Relaxed structures: Co(0001) on La2O3(0001) (A-type sesquioxide structure)

The metal film is strained to fit the substrate, and the learned potential PET-MAD placed it. DFT then relaxed the substrate's upper half and the film's two nearest planes, with the rest of the film rigid.

The substrate's slab alone (12 La and 18 O atoms), relaxed in r2SCAN+rVV10:
30
Lattice="-5.893 -3.4023 0 0 -6.8046 0 0 0 29.116" pbc="T T F"
O -5.888 -7.935 5.5
O -1.959 -7.935 5.5
O -3.923 -4.532 5.5
La -3.911 -9.06 6.103
La -5.875 -5.658 6.103
La -1.947 -5.658 6.103
O -3.948 -6.819 7.606
O -1.983 -3.417 7.606
O -0.019 -0.015 7.606
La -5.889 -7.936 9.084
La -3.925 -4.534 9.084
La -1.96 -1.131 9.084
O -1.964 -5.67 9.743
O -3.929 -2.268 9.743
O 0 -2.268 9.743
O -3.929 -4.536 11.527
O 0 -4.536 11.527
O -1.964 -1.134 11.527
La -5.892 -5.673 12.184
La -1.963 -5.673 12.184
La -3.928 -2.27 12.184
O -3.934 -6.797 13.665
O -0.005 -6.797 13.665
O -1.969 -3.395 13.665
La -3.93 -4.549 15.169
La -0.002 -4.549 15.169
La -1.966 -1.146 15.169
O -1.968 -5.677 15.774
O -3.932 -2.274 15.774
O -0.003 -2.274 15.774

The strained film alone (28 Co atoms), relaxed in r2SCAN+rVV10:
28
Lattice="-5.893 -3.4023 0 0 -6.8046 0 0 0 29.116" pbc="T T F"
Co -5.409 -9.242 18.206
Co -3.725 -7.298 18.206
Co -2.041 -5.353 18.206
Co -4.567 -4.867 18.206
Co -0.358 -3.409 18.206
Co -2.883 -2.923 18.206
Co -1.2 -0.979 18.206
Co -4.009 -8.756 20.077
Co -2.325 -6.812 20.077
Co -4.851 -6.326 20.077
Co -0.642 -4.867 20.077
Co -3.167 -4.381 20.077
Co -5.693 -3.895 20.077
Co -1.484 -2.437 20.077
Co -5.414 -9.242 22.057
Co -3.731 -7.298 22.057
Co -2.047 -5.354 22.057
Co -4.572 -4.868 22.057
Co -0.363 -3.41 22.057
Co -2.889 -2.924 22.057
Co -1.205 -0.98 22.057
Co -4.011 -8.756 24.06
Co -2.328 -6.812 24.06
Co -4.853 -6.326 24.06
Co -0.644 -4.868 24.06
Co -3.169 -4.382 24.06
Co -5.695 -3.896 24.06
Co -1.486 -2.438 24.06
